EuIn2Ge2 (P4mm)

This crystal was built from CaIn2Si2 (P4mm; itself a randomly generated crystal) by replacing Ca by Eu, then replacing Si by Ge.

Structure relaxed by PBEsol in the program VASP. Also run on that structure: all-electron PBE (Elk). Relaxed separately: the machine-learned potential PET-OMat-S.

Computing times, on virtual CPUs of a shared server
Method | k-points | One run
PBEsol (VASP) | 8×8×5 | 1.9 min on 16 CPUs
PET-OMat-S | n/a | under 1 s on 1 CPU
One run is the wall time to compute the 5-atom cell from scratch, at fixed geometry with those k-points, plus any analysis of its bands, orbitals and charges, which differs between methods.

The density of states is a broadened average over interpolated bands, and can be 20% or more from the value at the Fermi level itself. The orbitals' densities at the program's own Fermi level add up to more than the PBEsol density of states. Two such values in three are over 10% too low, and some by half. PBEsol: Without U the 4f levels lie too near the Fermi level. PBE: The open 4f shell is treated as ordinary bands, which puts it at or too near the Fermi level, so gaps aren't realistic. The spins were started parallel, and another order may lie lower. The k-mesh alone can make changes of about 3% in the density of states, so its trend here is hardly resolved. A review of the runs doubts the density of states, as the average over energy may be centred away from the program's own Fermi level.

Property | Method and value
Formation energy (eV/atom) | PBEsol gives −0.179, PET-OMat-S gives −0.179
Spin moment per atom (μB) | PBEsol gives 1.38, PBE gives 1.38
Volume per atom (Å³) | PBEsol gives 28.04, PET-OMat-S gives 30.21
Bulk modulus (GPa) | PET-OMat-S gives 35
Density of states within 0.4 eV of E_F (states/eV per atom) | PBEsol gives 0.69, PBE gives 0.52

It has no band gap in PBEsol. Local-orbital PBEsol in the program PySCF disagrees on the density of states within 0.4 eV of E_F, giving 0.20 states/eV per atom.

At 0 K, PET-OMat-S finds no imaginary vibration in a supercell of 40 atoms.

The crystal is tetragonal (P4mm). Its primitive cell in extended XYZ format, in Å:
5
Lattice="0 4.4224 0 0 0 4.4224 7.1694 0 0" pbc="T T T"
Ge 6.012 2.211 2.211
Ge 2.412 0 0
Eu 2.979 2.211 2.211
In 0.449 0 2.211
In 0.449 2.211 0